Relaxed structures: I4/mmm Ba2ZnN2(110) on P63/mmc WSe2(0001)

2 cells of Ba2ZnN2(110) on 8 of WSe2(0001), with [1-10] along [1-100]; the film is strained by +2.2% and −2.5% in the plane and −0.2% along its normal. The learned potential PET-MAD placed the film on the substrate, for up to three pairs of terminations. DFT then relaxed up to 6 Å on each side of the interface, with the rest of the substrate held and the rest of the film rigid, and the same atoms of each slab alone.

The interface (32 Ba, 32 N, 64 Se, 32 W and 16 Zn atoms), relaxed in r2SCAN+rVV10:
176
Lattice="0 5.7146 0 -13.1973 0 0 0 0 60.48" pbc="T T F"
Se -11.541 0.946 6.871
Se -8.242 0.946 6.871
Se -4.942 0.946 6.871
Se -1.643 0.946 6.871
Se -13.191 3.803 6.871
Se -9.892 3.803 6.871
Se -6.592 3.803 6.871
Se -3.293 3.803 6.871
W -13.194 1.898 8.534
W -9.894 1.898 8.534
W -6.595 1.898 8.534
W -3.296 1.898 8.534
W -11.544 4.755 8.534
W -8.245 4.755 8.534
W -4.945 4.755 8.534
W -1.646 4.755 8.534
Se -11.544 0.945 10.195
Se -8.245 0.945 10.195
Se -4.945 0.945 10.195
Se -1.646 0.945 10.195
Se -13.193 3.803 10.195
Se -9.894 3.803 10.195
Se -6.595 3.803 10.195
Se -3.296 3.803 10.195
Se -9.898 1.905 13.511
Se -6.599 1.905 13.511
Se -3.299 1.905 13.511
Se 0 1.905 13.511
Se -11.548 4.762 13.511
Se -8.248 4.762 13.511
Se -4.949 4.762 13.511
Se -1.65 4.762 13.511
W -11.548 0.952 15.177
W -8.248 0.952 15.177
W -4.949 0.952 15.177
W -1.65 0.952 15.177
W -9.898 3.81 15.177
W -6.599 3.81 15.177
W -3.299 3.81 15.177
W 0 3.81 15.177
Se -9.898 1.905 16.843
Se -6.599 1.905 16.843
Se -3.299 1.905 16.843
Se 0 1.905 16.843
Se -11.548 4.762 16.843
Se -8.248 4.762 16.843
Se -4.949 4.762 16.843
Se -1.65 4.762 16.843
Se -11.548 0.952 20.052
Se -8.248 0.952 20.052
Se -4.949 0.952 20.052
Se -1.65 0.952 20.052
Se -9.898 3.81 20.052
Se -6.599 3.81 20.052
Se -3.299 3.81 20.052
Se 0 3.81 20.052
W -9.898 1.905 21.719
W -6.599 1.905 21.719
W -3.299 1.905 21.719
W 0 1.905 21.719
W -11.548 4.762 21.719
W -8.248 4.762 21.719
W -4.949 4.762 21.719
W -1.65 4.762 21.719
Se -11.548 0.952 23.385
Se -8.248 0.952 23.385
Se -4.949 0.952 23.385
Se -1.65 0.952 23.385
Se -9.898 3.81 23.385
Se -6.599 3.81 23.385
Se -3.299 3.81 23.385
Se 0 3.81 23.385
Se -9.905 1.943 26.645
Se -11.567 4.797 26.648
Se -8.264 4.799 26.649
Se -6.602 1.939 26.654
Se -3.314 1.936 26.658
Se -0.014 1.942 26.653
Se -4.962 4.798 26.659
Se -1.662 4.794 26.657
W -11.555 0.988 28.309
W -8.255 0.991 28.317
W -4.959 0.984 28.336
W -1.66 0.987 28.322
W -9.918 3.849 28.316
W -6.617 3.845 28.318
W -3.314 3.842 28.323
W -0.012 3.844 28.329
Se -6.612 1.94 29.995
Se -3.307 1.93 29.993
Se 0 1.94 29.991
Se -9.905 1.953 29.98
Se -11.56 4.806 29.999
Se -8.275 4.805 29.986
Se -4.97 4.789 30.005
Se -1.662 4.79 29.994
Ba -9.93 0.514 33.145
Ba -0.998 0.563 33.132
Ba -7.589 3.379 33.138
Ba -3.328 3.437 33.126
Zn -5.463 0.543 33.261
Zn -12.057 3.399 33.259
N -7.291 0.518 33.357
N -3.635 0.556 33.356
N -10.228 3.395 33.359
N -0.689 3.406 33.354
Zn -12.058 0.54 36.025
N -10.234 0.541 36.026
N -0.685 0.541 36.024
N -7.282 3.381 36.029
Zn -5.458 3.4 36.022
N -3.634 3.421 36.017
Ba -7.519 0.529 36.088
Ba -3.398 0.557 36.083
Ba -9.998 3.391 36.087
Ba -0.922 3.404 36.084
Ba -9.995 0.535 39.009
N -7.293 0.475 39.008
Zn -5.471 0.54 39.008
Ba -0.946 0.543 39.008
N -3.648 0.618 39.005
N -0.694 3.332 39.008
Zn -12.07 3.398 39.008
Ba -7.545 3.4 39.008
Ba -3.396 3.393 39.009
N -10.247 3.475 39.005
Zn -12.07 0.54 41.934
Ba -7.545 0.543 41.934
Ba -3.396 0.535 41.934
N -0.694 0.475 41.933
N -10.247 0.618 41.931
N -7.293 3.332 41.933
Ba -9.995 3.393 41.934
Zn -5.471 3.398 41.934
Ba -0.946 3.4 41.934
N -3.648 3.475 41.931
Ba -9.995 0.535 44.86
N -7.293 0.475 44.859
Zn -5.471 0.54 44.859
Ba -0.946 0.543 44.859
N -3.648 0.618 44.857
N -0.694 3.332 44.859
Zn -12.07 3.398 44.859
Ba -7.545 3.4 44.859
Ba -3.396 3.393 44.86
N -10.247 3.475 44.857
Zn -12.07 0.54 47.785
Ba -7.545 0.543 47.785
Ba -3.396 0.535 47.786
N -0.694 0.475 47.785
N -10.247 0.618 47.782
N -7.293 3.332 47.785
Ba -9.995 3.393 47.786
Zn -5.471 3.398 47.785
Ba -0.946 3.4 47.785
N -3.648 3.475 47.782
Ba -10.012 0.547 50.697
Ba -0.936 0.537 50.696
Ba -7.535 3.394 50.696
Ba -3.414 3.404 50.697
N -7.304 0.52 50.807
Zn -5.477 0.543 50.796
N -3.652 0.57 50.8
Zn -12.076 3.4 50.796
N -10.251 3.427 50.8
N -0.705 3.377 50.807
N -0.702 0.498 53.452
N -10.259 0.581 53.452
N -7.3 3.355 53.452
N -3.66 3.438 53.452
Zn -12.078 0.539 53.559
Ba -7.625 0.542 53.603
Ba -3.328 0.542 53.602
Ba -9.927 3.4 53.602
Zn -5.48 3.396 53.559
Ba -1.027 3.399 53.603

The strained slab of I4/mmm Ba2ZnN2(110) alone (32 Ba, 32 N and 16 Zn atoms), relaxed in r2SCAN+rVV10:
80
Lattice="0 5.7146 0 -13.1973 0 0 0 0 33.6" pbc="T T F"
Ba -9.883 0.544 6.579
Zn -5.422 0.543 6.643
Ba -0.96 0.543 6.579
Zn -12.02 3.401 6.642
Ba -7.558 3.4 6.578
Ba -3.285 3.402 6.58
N -7.256 0.529 6.735
N -3.589 0.558 6.734
N -10.187 3.414 6.734
N -0.657 3.387 6.735
Zn -12.018 0.543 9.422
N -0.647 0.533 9.412
N -10.192 0.554 9.413
N -7.246 3.39 9.412
Zn -5.419 3.401 9.423
N -3.593 3.412 9.413
Ba -7.47 0.539 9.492
Ba -3.368 0.547 9.494
Ba -9.967 3.404 9.494
Ba -0.871 3.397 9.492
Ba -9.934 0.537 12.417
N -7.232 0.477 12.416
Zn -5.41 0.542 12.416
Ba -0.886 0.545 12.416
N -3.587 0.62 12.414
N -0.633 3.334 12.416
Zn -12.009 3.399 12.416
Ba -7.484 3.402 12.416
Ba -3.336 3.395 12.417
N -10.186 3.477 12.414
Zn -12.009 0.542 15.342
Ba -7.484 0.545 15.342
Ba -3.336 0.537 15.343
N -0.633 0.477 15.342
N -10.186 0.62 15.339
N -7.232 3.334 15.342
Ba -9.934 3.395 15.343
Zn -5.41 3.399 15.342
Ba -0.886 3.402 15.342
N -3.587 3.477 15.339
Ba -9.934 0.537 18.268
N -7.232 0.477 18.267
Zn -5.41 0.542 18.268
Ba -0.886 0.545 18.268
N -3.587 0.62 18.265
N -0.633 3.334 18.267
Zn -12.009 3.399 18.268
Ba -7.484 3.402 18.268
Ba -3.336 3.395 18.268
N -10.186 3.477 18.265
Zn -12.009 0.542 21.193
Ba -7.484 0.545 21.193
Ba -3.336 0.537 21.194
N -0.633 0.477 21.193
N -10.186 0.62 21.191
N -7.232 3.334 21.193
Ba -9.934 3.395 21.194
Zn -5.41 3.399 21.193
Ba -0.886 3.402 21.193
N -3.587 3.477 21.191
Ba -9.952 0.549 24.106
Ba -0.876 0.539 24.105
Ba -7.474 3.396 24.105
Ba -3.353 3.406 24.106
N -7.243 0.522 24.216
Zn -5.417 0.544 24.205
N -3.591 0.572 24.209
Zn -12.015 3.402 24.205
N -10.19 3.429 24.209
N -0.644 3.379 24.216
N -0.641 0.5 26.86
N -10.198 0.583 26.86
N -7.239 3.357 26.86
N -3.599 3.44 26.86
Zn -12.018 0.541 26.967
Ba -7.565 0.544 27.011
Ba -3.267 0.544 27.01
Ba -9.866 3.402 27.01
Zn -5.419 3.398 26.967
Ba -0.966 3.401 27.011
